Relaxed point defects in ZrSnS3 (Pnma)

Each is one defect in a periodic cell, named by the atoms that it adds and removes. Nearby atoms may have rearranged, and its site needn't be the most stable one. Unless it was free, the lattice is the bulk crystal's, which may come from another functional.

Zr in place of one S atom (S35Sn12Zr13, charge +1, atomic moments summing to 0.6 μB), loosely relaxed in r2SCAN+rVV10:
60
Lattice="9.3025 3.7284 0 0 11.1853 0 0 0 13.8301" pbc="T T T"
S 6.256 4.642 0.148
S 6.246 8.401 0.112
S 6.24 12.092 0.102
Zr 1.438 0.903 0.511
Zr 1.512 4.665 0.703
Zr 1.525 8.363 0.683
S 9.252 6.45 1.517
S 9.212 10.246 1.508
S 9.249 14.021 1.511
Sn 4.144 2.612 2.163
Sn 4.253 10.321 2.222
Sn 4.258 6.513 2.388
S 2.577 4.573 2.975
S 2.566 8.438 2.97
S 7.115 4.649 3.903
S 7.25 8.372 3.924
S 7.27 12.125 3.924
Sn 8.883 6.474 4.48
Sn 8.862 14.031 4.536
Sn 8.952 10.224 4.602
Zr 2.923 12.102 4.676
S 4.506 10.274 5.297
S 4.433 2.77 5.409
S 4.516 6.54 5.415
Zr 6.045 8.5 6.225
Zr 6.157 12.116 6.222
Zr 6.184 4.778 6.257
S 1.592 0.98 6.807
S 1.594 4.654 6.846
S 1.584 8.391 6.784
S 7.71 6.576 6.949
S 7.708 10.269 7.015
S 7.707 14.019 6.959
Zr 3.19 10.249 7.516
Zr 3.133 6.564 7.603
Zr 3.162 2.854 7.727
S 4.775 4.669 8.41
S 4.78 12.102 8.402
S 4.755 8.387 8.458
Sn 0.33 4.68 9.215
Sn 0.387 8.412 9.218
Sn 0.287 0.893 9.509
S 2.029 2.791 9.929
S 2.055 6.524 9.887
S 2.075 10.274 9.853
S 6.81 10.235 10.822
S 6.776 2.82 10.88
S 6.751 6.5 10.892
Sn 5.05 8.402 11.388
Sn 5.095 12.084 11.405
Sn 5.043 4.654 11.585
S 0.117 0.93 12.281
S 0.113 8.396 12.347
S 0.11 4.635 12.362
Zr 7.751 6.576 13.21
Zr 7.841 10.235 13.152
Zr 7.773 13.918 13.195
S 3.043 2.77 13.664
S 3.076 6.511 13.741
S 3.065 10.253 13.705

Zr in place of one S atom (S35Sn12Zr13, charge +5, atomic moments summing to 0.7 μB), relaxed in r2SCAN+rVV10:
60
Lattice="9.3025 3.7284 0 0 11.1853 0 0 0 13.8301" pbc="T T T"
S 6.234 4.573 0.14
S 6.247 12.088 0.133
S 6.223 8.378 0.208
Zr 1.527 4.65 0.636
Zr 1.548 0.869 0.663
Zr 1.572 8.313 0.75
S 9.212 6.479 1.472
S 9.25 10.189 1.538
S 9.253 13.942 1.505
Sn 4.564 2.764 1.915
Sn 4.43 10.179 2.153
Sn 4.378 6.5 2.416
S 2.664 4.501 2.982
S 2.717 8.394 3.02
S 2.681 12.154 2.962
S 7.104 4.506 3.887
S 7.059 8.401 3.953
Sn 8.623 6.445 4.091
S 7.206 12.009 4.055
Sn 8.992 13.92 4.38
Sn 8.974 10.162 4.551
Zr 2.277 2.727 4.853
S 4.672 6.429 5.44
S 4.737 2.655 5.457
Zr 6.22 4.609 6.335
Zr 6.383 8.082 6.397
Zr 6.512 12.217 6.453
S 1.744 0.896 6.586
S 1.749 4.489 6.67
S 1.558 8.302 6.808
S 7.902 6.359 7.015
S 7.727 10.119 7.019
S 7.943 14.029 7.064
Zr 3.165 6.491 7.549
Zr 3.328 2.705 7.749
Zr 2.918 10.184 7.778
S 4.726 8.443 8.257
S 4.818 11.852 8.307
S 4.823 4.629 8.465
Sn 0.333 8.18 9.334
Sn 0.42 4.542 9.553
Sn 0.151 0.939 9.66
S 2.178 6.424 9.874
S 2.124 2.647 9.953
S 1.933 10.195 9.956
S 6.823 2.768 10.832
S 6.714 6.507 10.887
S 6.794 10.171 10.886
Sn 5.042 4.589 11.499
Sn 5.121 12.074 11.47
Sn 5.028 8.372 11.609
S 0.095 0.936 12.366
S 0.092 4.596 12.355
S 0.154 8.327 12.385
Zr 7.827 13.906 13.135
Zr 7.688 6.492 13.187
Zr 7.815 10.237 13.174
S 3.049 2.753 13.619
S 3.1 10.219 13.71
S 3.139 6.457 13.802

Zr in place of one S atom (S35Sn12Zr13, charge -1, atomic moments summing to 0.6 μB), loosely relaxed in r2SCAN+rVV10:
60
Lattice="9.3025 3.7284 0 0 11.1853 0 0 0 13.8301" pbc="T T T"
S 6.272 4.651 0.092
S 6.265 8.402 0.099
S 6.258 12.1 0.09
Zr 1.45 0.924 0.545
Zr 1.523 4.666 0.695
Zr 1.524 8.364 0.674
S 9.252 6.458 1.528
S 9.212 10.251 1.506
S 9.248 14.017 1.514
Sn 4.232 10.354 2.25
Sn 4.174 2.646 2.255
Sn 4.234 6.527 2.513
S 2.537 4.596 2.994
S 2.535 8.455 2.979
S 7.183 4.669 3.926
S 7.254 12.134 3.914
S 7.294 8.373 3.959
Sn 8.851 14.021 4.607
Sn 8.899 6.484 4.66
Sn 8.928 10.269 4.692
Zr 2.934 12.096 4.763
S 4.437 2.872 5.305
S 4.49 10.196 5.272
S 4.52 6.54 5.433
Zr 6.08 4.573 6.235
Zr 6.074 8.502 6.236
Zr 5.981 12.132 6.162
S 1.592 4.661 6.786
S 1.609 8.396 6.779
S 1.501 0.927 6.854
S 7.645 6.523 6.969
S 7.681 10.295 7.033
S 7.703 13.973 6.984
Zr 3.219 10.313 7.508
Zr 3.184 2.752 7.567
Zr 3.134 6.54 7.597
S 4.741 4.659 8.441
S 4.754 8.387 8.456
S 4.799 12.119 8.457
Sn 0.342 4.635 9.128
Sn 0.359 8.436 9.123
Sn 0.331 0.93 9.502
S 2.005 6.528 9.848
S 2.075 10.264 9.843
S 2.063 2.804 9.873
S 6.819 10.245 10.82
S 6.815 2.809 10.864
S 6.804 6.51 10.871
Sn 5.076 8.392 11.333
Sn 5.069 4.652 11.404
Sn 5.097 12.1 11.356
S 0.148 0.935 12.299
S 0.125 8.4 12.345
S 0.125 4.64 12.358
Zr 7.775 6.57 13.231
Zr 7.861 10.24 13.162
Zr 7.791 13.937 13.216
S 3.061 2.774 13.705
S 3.066 10.262 13.715
S 3.082 6.516 13.771

Zr in place of one Sn atom (S36Sn11Zr13, charge +1, atomic moments summing to 0.6 μB), loosely relaxed in r2SCAN+rVV10:
60
Lattice="9.3025 3.7284 0 0 11.1853 0 0 0 13.8301" pbc="T T T"
S 6.325 12.113 0.149
S 6.326 4.648 0.167
S 6.333 8.371 0.167
Zr 1.605 0.916 0.694
Zr 1.592 4.666 0.711
Zr 1.592 8.353 0.715
S 9.268 10.236 1.534
S 9.264 6.517 1.55
S 9.266 13.96 1.552
Sn 4.334 2.796 2.368
Sn 4.314 6.506 2.422
Sn 4.339 10.236 2.37
S 2.611 4.638 3.03
S 2.623 8.383 3.03
S 2.638 12.105 3.002
S 7.211 4.655 4.043
S 7.156 8.39 4.031
S 7.14 12.142 4.024
Sn 8.958 6.558 4.303
Sn 8.96 13.954 4.306
Sn 8.858 10.277 4.656
S 4.531 2.829 5.479
S 4.574 6.494 5.502
S 4.556 10.253 5.485
Zr 6.121 8.341 6.349
S 1.681 0.922 6.367
Zr 6.176 4.666 6.393
Zr 6.099 12.15 6.351
S 1.571 8.333 6.749
S 1.551 4.734 6.761
S 7.657 10.265 7.082
S 7.784 6.513 7.238
S 7.769 13.988 7.24
Zr 3.096 2.863 7.57
Zr 3.104 6.527 7.641
Zr 3.098 10.196 7.59
Zr 0.057 0.929 8.136
S 4.666 4.604 8.507
S 4.676 8.446 8.494
S 4.604 12.132 8.467
Sn 0.253 4.773 9.14
Sn 0.259 8.281 9.121
S 1.481 2.534 9.542
S 1.497 10.513 9.553
S 2.082 6.528 9.92
S 6.794 2.804 10.874
S 6.77 6.5 10.878
S 6.814 10.237 10.865
Sn 5.085 4.642 11.62
Sn 5.119 8.392 11.605
Sn 5.132 12.093 11.562
S 0.187 0.924 12.405
S 0.191 4.638 12.37
S 0.194 8.388 12.375
Zr 7.88 6.506 13.154
Zr 7.882 10.244 13.178
Zr 7.88 13.975 13.155
S 3.141 2.789 13.755
S 3.161 6.514 13.777
S 3.142 10.233 13.763

Sn in place of one S atom (S35Sn13Zr12, charge -1, atomic moments summing to 0.6 μB), loosely relaxed in r2SCAN+rVV10:
60
Lattice="9.3025 3.7284 0 0 11.1853 0 0 0 13.8301" pbc="T T T"
S 6.276 4.669 0.094
S 6.263 8.379 0.093
S 6.245 12.121 0.094
Zr 1.496 8.373 0.647
Zr 1.537 0.935 0.689
Zr 1.494 4.674 0.657
S 9.195 6.554 1.488
S 9.174 10.254 1.464
S 9.189 13.942 1.487
Sn 4.108 10.296 2.182
Sn 4.151 2.82 2.256
Sn 4.248 6.526 2.296
S 2.538 8.348 2.937
S 2.516 4.733 2.957
Sn 2.213 0.968 3.499
S 7.26 4.655 3.935
S 7.185 8.394 3.927
S 7.161 12.101 3.923
Sn 8.932 13.953 4.523
Sn 8.915 6.531 4.587
Sn 8.868 10.26 4.55
S 4.569 2.795 5.442
S 4.559 6.508 5.404
S 4.549 10.264 5.431
Zr 6.176 4.657 6.248
Zr 6.152 8.394 6.223
Zr 6.182 12.114 6.255
S 1.612 0.931 6.834
S 1.604 4.644 6.813
S 1.607 8.401 6.814
S 7.724 6.532 7.025
S 7.728 10.242 7.025
S 7.742 13.977 7.011
Zr 3.185 2.806 7.599
Zr 3.154 6.53 7.563
Zr 3.199 10.244 7.598
S 4.778 4.678 8.413
S 4.769 8.363 8.412
S 4.779 12.122 8.433
Sn 0.434 0.922 9.292
Sn 0.419 4.65 9.284
Sn 0.427 8.393 9.289
S 2.131 2.795 9.914
S 2.119 6.519 9.889
S 2.134 10.251 9.916
S 6.769 2.795 10.829
S 6.788 6.533 10.822
S 6.739 10.253 10.821
Sn 5.102 4.667 11.482
Sn 5.075 8.373 11.513
Sn 5.065 12.131 11.5
S 0.138 0.921 12.337
S 0.113 4.673 12.3
S 0.1 8.386 12.302
Zr 7.843 6.511 13.139
Zr 7.777 10.255 13.134
Zr 7.824 13.998 13.158
S 3.039 10.229 13.611
S 3.055 2.819 13.658
S 3.066 6.522 13.684

Sn in place of one Zr atom (S36Sn13Zr11, charge -1, atomic moments summing to 0.7 μB), loosely relaxed in r2SCAN+rVV10:
60
Lattice="9.3025 3.7284 0 0 11.1853 0 0 0 13.8301" pbc="T T T"
S 6.227 4.679 0.122
S 6.236 8.38 0.106
S 6.214 12.12 0.129
Sn 1.571 0.932 0.663
Zr 1.509 4.648 0.678
Zr 1.505 8.394 0.681
S 9.194 6.531 1.464
S 9.177 10.25 1.487
S 9.18 13.974 1.472
Sn 4.294 2.847 2.307
Sn 4.204 6.537 2.344
Sn 4.288 10.198 2.344
S 2.532 4.662 2.996
S 2.51 8.389 3.008
S 2.685 12.118 3
S 7.167 4.676 3.909
S 7.194 8.371 3.921
S 7.149 12.116 3.905
Sn 8.871 13.988 4.439
Sn 8.899 6.511 4.525
Sn 8.871 10.263 4.491
S 4.562 2.796 5.41
S 4.566 6.525 5.419
S 4.566 10.24 5.411
Zr 6.179 4.652 6.264
Zr 6.183 8.387 6.267
Zr 6.164 12.115 6.267
S 1.589 0.932 6.807
S 1.586 4.665 6.82
S 1.585 8.389 6.82
S 7.741 6.521 7.014
S 7.735 10.26 7.009
S 7.737 13.973 6.987
Zr 3.148 2.796 7.546
Zr 3.144 10.261 7.549
Zr 3.157 6.53 7.554
S 4.756 4.661 8.398
S 4.76 8.396 8.401
S 4.754 12.12 8.4
Sn 0.434 4.659 9.335
Sn 0.438 8.388 9.328
Sn 0.421 0.922 9.367
S 2.141 2.794 9.905
S 2.147 6.528 9.907
S 2.152 10.25 9.907
S 6.729 6.533 10.832
S 6.649 2.78 10.872
S 6.683 10.268 10.864
Sn 5.018 8.381 11.511
Sn 5.008 4.684 11.552
Sn 4.963 12.104 11.579
S 0.084 0.918 12.287
S 0.092 4.68 12.311
S 0.075 8.395 12.319
Zr 7.792 6.521 13.133
Zr 7.767 13.992 13.145
Zr 7.775 10.251 13.151
S 3.132 2.9 13.691
S 3.053 6.53 13.719
S 3.135 10.145 13.717
